Relaxed crystal structures

Li2IBr (P3m1), relaxed in HSE06:
{"group": "P3m1", "cell": {"a": 4.358, "c": 7.025}, "sites": [["Li", "1a", 0, 0, 0], ["Li", "1b", "1/3", "2/3", 0.453], ["I", "1a", 0, 0, 0.6003], ["Br", "1b", "1/3", "2/3", 0.0951]]}

BaIBr (Pnma), relaxed in HSE06:
{"group": "Pnma", "cell": {"a": 8.785, "b": 5.11, "c": 10.137}, "sites": [["Ba", "4c", 0.2712, 0.25, 0.1239], ["Br", "4c", 0.1437, 0.25, 0.4334], ["I", "4c", 0.0281, 0.25, 0.8309]]}

Cs2IBr (P4/mmm), relaxed in HSE06:
{"group": "P4/mmm", "cell": {"a": 4.509, "c": 9.034}, "sites": [["Cs", "2h", 0.5, 0.5, 0.2625], ["I", "1a", 0, 0, 0], ["Br", "1b", 0, 0, 0.5]]}

Cs5I4Br (I4/m), relaxed in HSE06:
{"group": "I4/m", "cell": {"a": 12.203, "c": 7.773}, "sites": [["Br", "2a", 0, 0, 0], ["I", "8h", 0.1999, 0.4032, 0], ["Cs", "2b", 0, 0, 0.5], ["Cs", "8h", 0.2897, 0.096, 0]]}

Cs4I3Br (Pmm2), relaxed in HSE06:
{"group": "Pmm2", "cell": {"a": 6.49, "b": 7.656, "c": 11.402}, "sites": [["Br", "1a", 0, 0, 0.002], ["I", "1c", 0.5, 0, 0.5054], ["Cs", "1a", 0, 0, 0.3209], ["Cs", "1c", 0.5, 0, 0.8487], ["Cs", "1b", 0, 0.5, 0.0014], ["Cs", "1d", 0.5, 0.5, 0.5043], ["I", "1b", 0, 0.5, 0.3312], ["I", "1d", 0.5, 0.5, 0.8365]]}

Cs5I4Br (Cmmm), relaxed in HSE06:
{"group": "Cmmm", "cell": {"a": 28.84, "b": 7.691, "c": 5.557}, "sites": [["Br", "2a", 0, 0, 0], ["Cs", "2b", 0.5, 0, 0], ["Cs", "4h", 0.088, 0, 0.5], ["I", "4h", 0.4063, 0, 0.5], ["I", "4g", 0.1823, 0, 0], ["Cs", "4g", 0.3138, 0, 0]]}

CsI2Br (Pmn21), relaxed in HSE06:
{"group": "Pmn2_1", "cell": {"a": 6.062, "b": 8.814, "c": 8.547}, "sites": [["Cs", "2a", 0, 0.7885, 0], ["Br", "2a", 0, 0.0264, 0.351], ["I", "2a", 0, 0.7493, 0.5091], ["I", "2a", 0, 0.4684, 0.6719]]}

Cs2I5Br (Pm), relaxed in HSE06:
{"group": "Pm", "cell": {"a": 8.951, "b": 6.209, "c": 8.606, "beta": 91.71}, "sites": [["Cs", "1a", 0.022, 0, 0.02], ["Cs", "1b", 0.4816, 0.5, 0.4806], ["Br", "1a", 0.2829, 0, 0.3583], ["I", "1a", 0.0103, 0, 0.5073], ["I", "1a", 0.7314, 0, 0.6571], ["I", "1b", 0.5114, 0.5, 0.0042], ["I", "1b", 0.7969, 0.5, 0.1752], ["I", "1b", 0.2226, 0.5, 0.838]]}

Ba2I3Br (C2/m), relaxed in HSE06:
{"group": "I2/m", "cell": {"a": 17.687, "b": 5.274, "c": 14.6, "beta": 102.78}, "sites": [["Ba", "4i", 0.363, 0, 0.2012], ["Ba", "4i", 0.8804, 0, 0.3188], ["I", "4i", 0.1614, 0, 0.1541], ["I", "4i", 0.7313, 0, 0.1202], ["Br", "4i", 0.5487, 0, 0.2651], ["I", "4i", 0.9144, 0, 0.5727]]}

CsI (P63/mmc), relaxed in HSE06:
{"group": "P6_3/mmc", "cell": {"a": 5.393, "c": 9.48}, "sites": [["Cs", "2a", 0, 0, 0], ["I", "2c", "1/3", "2/3", 0.25]]}

Sr3I6Br2 (C2/m), relaxed in HSE06:
{"group": "C2/m", "cell": {"a": 8.248, "b": 14.304, "c": 13.576, "beta": 118.44}, "sites": [["Sr", "2a", 0, 0, 0], ["Sr", "4g", 0, 0.3362, 0], ["Br", "4i", 0.4264, 0, 0.1213], ["I", "4i", 0.4932, 0, 0.3997], ["I", "8j", 0.9529, 0.1683, 0.1508]]}
